Relaxed surfaces of Sr2BeO3 (Cmce)

Miller indices refer to the conventional cell with roughly a = 5.3 Å, b = 10.6 Å, c = 11.6 Å. A slab's termination, or an adsorbate's site, needn't be the most stable one. Unless it was free, the lattice is the bulk crystal's, which may come from another functional.

A (100) slab (16 Be, 48 O and 32 Sr atoms), relaxed in r2SCAN:
96
Lattice="10.4956 0 0 0 11.5134 0 0 0 25.9307" pbc="T T F"
O 7.671 8.537 7.79
O 2.423 8.733 7.79
Sr 0.125 7.869 8.031
Sr 5.373 9.401 8.031
Sr 9.167 0.656 9.023
Sr 3.92 5.101 9.023
O 1.804 6.307 8.993
Be 2.853 7.808 9.008
Be 8.101 9.462 9.008
O 7.052 10.963 8.993
O 3.635 0.753 9.066
O 1.008 1.6 9.071
Sr 5.866 1.616 9.131
Sr 0.618 4.141 9.131
O 6.255 4.157 9.071
O 8.883 5.003 9.066
Sr 7.106 6.671 9.099
O 4.56 7.385 9.085
O 9.808 9.885 9.085
Sr 1.859 10.599 9.099
Be 2.545 1.832 9.267
Be 7.793 3.925 9.267
O 8.194 2.661 10.076
O 2.946 3.096 10.076
O 2.483 8.569 10.452
O 7.731 8.701 10.452
Sr 4.701 7.572 11.548
Sr 9.948 9.698 11.548
O 8.861 0.526 11.576
O 6.165 1.545 11.567
Be 7.867 1.883 11.557
Be 2.619 3.874 11.557
O 0.917 4.211 11.567
O 3.614 5.231 11.576
Sr 1.528 6.663 11.616
Sr 6.775 10.608 11.616
Sr 3.766 0.817 11.71
Sr 0.551 1.72 11.67
Sr 5.799 4.037 11.67
Sr 9.014 4.94 11.71
O 6.947 6.36 11.651
Be 7.949 7.729 11.749
Be 2.701 9.541 11.749
O 1.699 10.91 11.651
O 9.598 7.296 11.875
O 4.351 9.974 11.875
O 2.95 2.875 12.814
O 8.198 2.881 12.814
O 2.298 8.638 13.117
O 7.545 8.632 13.117
O 0.897 1.54 14.055
O 6.145 4.217 14.055
Be 2.547 1.973 14.182
Be 7.795 3.784 14.182
Sr 6.729 6.574 14.221
Sr 1.481 10.697 14.221
O 3.549 0.603 14.28
Sr 8.968 0.906 14.315
Sr 3.72 4.851 14.315
O 8.796 5.153 14.28
Sr 9.944 7.476 14.26
Sr 4.696 9.794 14.26
Sr 5.795 1.815 14.382
Sr 0.547 3.942 14.382
O 1.634 6.283 14.354
O 4.33 7.302 14.364
Be 2.629 7.64 14.374
Be 7.877 9.631 14.374
O 9.578 9.968 14.364
O 6.882 10.988 14.354
O 8.013 2.812 15.478
O 2.765 2.945 15.478
O 2.301 8.417 15.855
O 7.549 8.853 15.855
Be 7.951 7.589 16.664
Be 2.703 9.682 16.664
Sr 3.389 0.915 16.831
O 5.935 1.629 16.846
O 0.687 4.128 16.846
Sr 8.637 4.842 16.831
Sr 4.63 7.372 16.8
Sr 9.878 9.898 16.8
O 8.691 0.55 16.938
Be 7.642 2.052 16.922
Be 2.394 3.705 16.922
O 3.444 5.206 16.938
Sr 1.328 6.412 16.908
O 6.861 6.51 16.865
O 9.488 7.357 16.86
O 4.24 9.913 16.86
O 1.613 10.76 16.865
Sr 6.576 10.858 16.908
Sr 10.371 2.112 17.9
Sr 5.123 3.644 17.9
O 2.825 2.78 18.14
O 8.073 2.976 18.14
